Relaxed structures from a DFT study of SiN(CH3)2 adsorbed on Si/Ti-terminated C54-TiSi2(131) (axes a < b < c)

They can include metastable forms and reference structures, such as a clean host or a free molecule. Learned potentials proposed many of the starting structures, and made any amorphous part.

A slab (C2H6NSi49Ti24), relaxed in rev-vdW-DF2 with the first 36 atoms held:
82
Lattice="11.2998 0 0 -0.3276 9.7828 0 0 0 25" pbc="T T F"
Ti 2.534 0.134 6.02
Si -0.004 1.211 6
Si 8.731 2.317 6.04
Ti 6.192 3.394 6.02
Si 3.653 4.472 6
Si 1.088 5.578 6.04
Ti 9.849 6.655 6.02
Si 7.311 7.733 6
Si 4.746 8.839 6.04
Si 6.667 0.95 6.575
Si 4.103 2.057 6.615
Ti 1.564 3.134 6.596
Si 10.325 4.211 6.575
Si 7.76 5.317 6.615
Ti 5.221 6.395 6.596
Si 2.682 7.472 6.575
Si 0.117 8.578 6.615
Ti 8.879 9.656 6.596
Si 4.083 0.167 8.302
Si 1.518 1.274 8.342
Ti 10.279 2.351 8.322
Si 7.74 3.428 8.302
Si 5.175 4.535 8.342
Ti 2.636 5.612 8.322
Si 0.098 6.689 8.302
Si 8.832 7.796 8.342
Ti 6.294 8.873 8.322
Si 8.189 1.013 8.918
Ti 5.651 2.09 8.898
Si 3.112 3.168 8.878
Si 0.547 4.274 8.918
Ti 9.308 5.351 8.898
Si 6.769 6.428 8.878
Si 4.204 7.535 8.918
Ti 1.666 8.612 8.898
Si 10.427 9.69 8.878
Si 5.635 0.208 10.601
Si 0.494 2.389 10.587
Si 4.173 5.648 10.616
Si 7.843 8.886 10.602
Ti 3.057 1.325 10.673
Si 9.248 3.524 10.689
Ti 6.707 4.59 10.659
Si 1.605 6.793 10.705
Ti 10.362 7.854 10.69
Ti 9.722 1.035 11.214
Si 7.229 2.143 11.18
Ti 2.083 4.309 11.228
Si 10.877 5.413 11.179
Ti 5.743 7.549 11.241
Si 3.234 8.677 11.215
Si 0.957 0.007 11.307
Si 4.623 3.254 11.276
Si 8.262 6.511 11.287
Ti 7.154 0.231 12.835
Si 4.754 1.208 12.795
Si 1.812 2.422 12.843
Ti 10.758 3.548 12.889
Si 8.303 4.525 12.936
Ti 3.146 6.817 12.904
Si 5.632 5.687 12.996
Si 0.699 7.853 12.995
Si 9.29 8.969 12.967
Ti 2.588 0.105 13.538
Si 8.707 2.096 13.497
Si 3.535 4.349 13.468
Si 1.033 5.426 13.504
Ti 9.852 6.516 13.452
Si 7.275 7.542 13.511
Si 11.173 1.057 13.56
Ti 6.159 3.188 13.56
Si 4.775 8.62 13.576
Si 3.777 2.296 14.711
N 5.406 2.761 15.579
H 6.017 0.726 15.713
H 4.838 4.782 15.955
C 6.019 1.638 16.325
C 5.336 3.947 16.464
H 7.064 1.883 16.576
H 6.356 4.26 16.743
H 5.458 1.443 17.257
H 4.776 3.711 17.387

A slab (C2H6NSi49Ti24), relaxed in rev-vdW-DF2 with the first 36 atoms held:
82
Lattice="11.2998 0 0 -0.3276 9.7828 0 0 0 25" pbc="T T F"
Ti 2.534 0.134 6.02
Si -0.004 1.211 6
Si 8.731 2.317 6.04
Ti 6.192 3.394 6.02
Si 3.653 4.472 6
Si 1.088 5.578 6.04
Ti 9.849 6.655 6.02
Si 7.311 7.733 6
Si 4.746 8.839 6.04
Si 6.667 0.95 6.575
Si 4.103 2.057 6.615
Ti 1.564 3.134 6.596
Si 10.325 4.211 6.575
Si 7.76 5.317 6.615
Ti 5.221 6.395 6.596
Si 2.682 7.472 6.575
Si 0.117 8.578 6.615
Ti 8.879 9.656 6.596
Si 4.083 0.167 8.302
Si 1.518 1.274 8.342
Ti 10.279 2.351 8.322
Si 7.74 3.428 8.302
Si 5.175 4.535 8.342
Ti 2.636 5.612 8.322
Si 0.098 6.689 8.302
Si 8.832 7.796 8.342
Ti 6.294 8.873 8.322
Si 8.189 1.013 8.918
Ti 5.651 2.09 8.898
Si 3.112 3.168 8.878
Si 0.547 4.274 8.918
Ti 9.308 5.351 8.898
Si 6.769 6.428 8.878
Si 4.204 7.535 8.918
Ti 1.666 8.612 8.898
Si 10.427 9.69 8.878
Si 0.509 2.39 10.629
Si 4.192 5.629 10.611
Si 1.664 6.728 10.589
Si 7.817 8.914 10.597
Si 5.587 0.271 10.695
Ti 3.031 1.327 10.698
Si 9.251 3.541 10.702
Ti 6.706 4.598 10.693
Ti 10.359 7.845 10.654
Ti 9.715 1.056 11.205
Si 7.221 2.155 11.172
Ti 2.095 4.287 11.219
Si 10.886 5.423 11.212
Ti 5.738 7.567 11.213
Si 3.242 8.668 11.175
Si 4.611 3.248 11.286
Si 8.272 6.529 11.296
Si 0.608 9.769 11.317
Si 0.779 7.697 12.765
Ti 7.13 0.296 12.881
Ti 10.787 3.578 12.912
Ti 3.183 6.775 12.85
Si 9.252 9.009 12.913
Si 4.67 1.272 12.954
Si 2.005 2.459 13.017
Si 8.352 4.608 12.982
Si 5.651 5.727 12.974
Ti 6.213 3.268 13.448
Si 11.208 1.16 13.474
Si 8.698 2.167 13.497
Si 3.634 4.304 13.505
Si 1.162 5.339 13.539
Si 7.227 7.596 13.48
Si 4.738 8.647 13.517
Ti 2.188 9.733 13.497
Ti 9.911 6.65 13.586
Si -0.029 8.872 14.639
N 10.357 7.59 15.629
H 8.588 8.769 15.792
H 0.871 6.541 16.028
C 9.204 8.102 16.408
C -0.066 6.806 16.534
H 8.579 7.261 16.745
H 10.723 5.875 16.83
H 9.558 8.658 17.294
H 0.172 7.389 17.442
